Relaxed crystal structures

NiPt3Si4 (P21/m), relaxed in r2SCAN:
{"group": "P2_1/m", "cell": {"a": 5.475, "b": 3.542, "c": 11.809, "beta": 90.08}, "sites": [["Ni", "2e", 0.002, 0.25, 0.3491], ["Pt", "2e", 0.5013, 0.25, 0.9006], ["Pt", "2e", 0.503, 0.25, 0.4035], ["Pt", "2e", 0.9995, 0.25, 0.841], ["Si", "2e", 0.306, 0.25, 0.7001], ["Si", "2e", 0.3152, 0.25, 0.217], ["Si", "2e", 0.82, 0.25, 0.0419], ["Si", "2e", 0.8422, 0.25, 0.5395]]}

Co4Pt12Si16H (Pm), no spin, relaxed in r2SCAN:
{"group": "Pm", "cell": {"a": 5.441, "b": 7.048, "c": 11.876, "beta": 89.86}, "sites": [["Co", "1a", -0.003, 0, 0.3469], ["Co", "1b", 0.002, 0.5, 0.3491], ["Co", "2c", 0.9977, 0.2449, 0.6471], ["Pt", "1a", 0.5074, 0, 0.8982], ["Pt", "1b", 0.503, 0.5, 0.8971], ["Pt", "2c", 0.5002, 0.2503, 0.0973], ["Pt", "1a", 0.493, 0, 0.3983], ["Pt", "1b", 0.5031, 0.5, 0.4018], ["Pt", "2c", 0.4955, 0.2488, 0.5935], ["Pt", "1a", 1.0054, 0, 0.8423], ["Pt", "1b", 1.0015, 0.5, 0.8387], ["Pt", "2c", 0.002, 0.2509, 0.1565], ["Si", "1a", 0.327, 0, 0.7044], ["Si", "1b", 0.2909, 0.5, 0.6918], ["Si", "2c", 0.7035, 0.2512, 0.3001], ["Si", "1a", 0.3113, 0, 0.2146], ["Si", "1b", 0.3142, 0.5, 0.2175], ["Si", "2c", 0.6881, 0.2532, 0.7787], ["Si", "1a", 0.8215, 0, 0.041], ["Si", "1b", 0.8184, 0.5, 0.0393], ["Si", "2c", 0.1824, 0.2518, 0.9572], ["Si", "1a", 0.8323, 0, 0.5263], ["Si", "1b", 0.8472, 0.5, 0.5377], ["Si", "2c", 0.1507, 0.2502, 0.4566], ["H", "1a", -0.0065, 0, 0.6472]]}

CoPt3Si4 (P21/m), no spin, relaxed in r2SCAN:
{"group": "P2_1/m", "cell": {"a": 5.407, "b": 3.529, "c": 11.846, "beta": 90.25}, "sites": [["Co", "2e", 0.0025, 0.25, 0.351], ["Pt", "2e", 0.5004, 0.25, 0.8996], ["Pt", "2e", 0.5038, 0.25, 0.4038], ["Pt", "2e", 0.9978, 0.25, 0.8413], ["Si", "2e", 0.2926, 0.25, 0.6957], ["Si", "2e", 0.3146, 0.25, 0.2194], ["Si", "2e", 0.8197, 0.25, 0.0416], ["Si", "2e", 0.849, 0.25, 0.5402]]}

NiPt3Si4 (P21/m), relaxed in LDA:
{"group": "P2_1/m", "cell": {"a": 5.411, "b": 3.527, "c": 11.655, "beta": 90.11}, "sites": [["Ni", "2e", -0.0005, 0.25, 0.3487], ["Pt", "2e", 0.4988, 0.25, 0.9011], ["Pt", "2e", 0.5002, 0.25, 0.4048], ["Pt", "2e", 0.9971, 0.25, 0.8402], ["Si", "2e", 0.3038, 0.25, 0.6979], ["Si", "2e", 0.3154, 0.25, 0.2165], ["Si", "2e", 0.8196, 0.25, 0.0432], ["Si", "2e", 0.8421, 0.25, 0.5415]]}

Ni4Pt12Si16B (Pm), no spin, relaxed in r2SCAN:
{"group": "Pm", "cell": {"a": 5.465, "b": 7.134, "c": 11.913, "beta": 90.77}, "sites": [["Ni", "1a", -0.0046, 0, 0.3385], ["Ni", "1b", 0.002, 0.5, 0.3491], ["Ni", "2c", 0.999, 0.2492, 0.6469], ["Pt", "1a", 0.5083, 0, 0.8947], ["Pt", "1b", 0.5113, 0.5, 0.8975], ["Pt", "2c", 0.5062, 0.2516, 0.0945], ["Pt", "1a", 0.4859, 0, 0.4118], ["Pt", "1b", 0.4986, 0.5, 0.3992], ["Pt", "2c", 0.4962, 0.2541, 0.5949], ["Pt", "1a", 1.0078, 0, 0.8321], ["Pt", "1b", 1.0075, 0.5, 0.8399], ["Pt", "2c", 0.0123, 0.253, 0.1544], ["Si", "1a", 0.3137, 0, 0.6944], ["Si", "1b", 0.3021, 0.5, 0.6963], ["Si", "2c", 0.7081, 0.2477, 0.305], ["Si", "1a", 0.3487, 0, 0.2193], ["Si", "1b", 0.3155, 0.5, 0.2114], ["Si", "2c", 0.6895, 0.2524, 0.7789], ["Si", "1a", 0.8475, 0, 0.0217], ["Si", "1b", 0.8282, 0.5, 0.0398], ["Si", "2c", 0.1898, 0.2504, 0.954], ["Si", "1a", 0.843, 0, 0.5355], ["Si", "1b", 0.8413, 0.5, 0.5378], ["Si", "2c", 0.1546, 0.2497, 0.4583], ["B", "1a", 0.7552, 0, 0.1878]]}
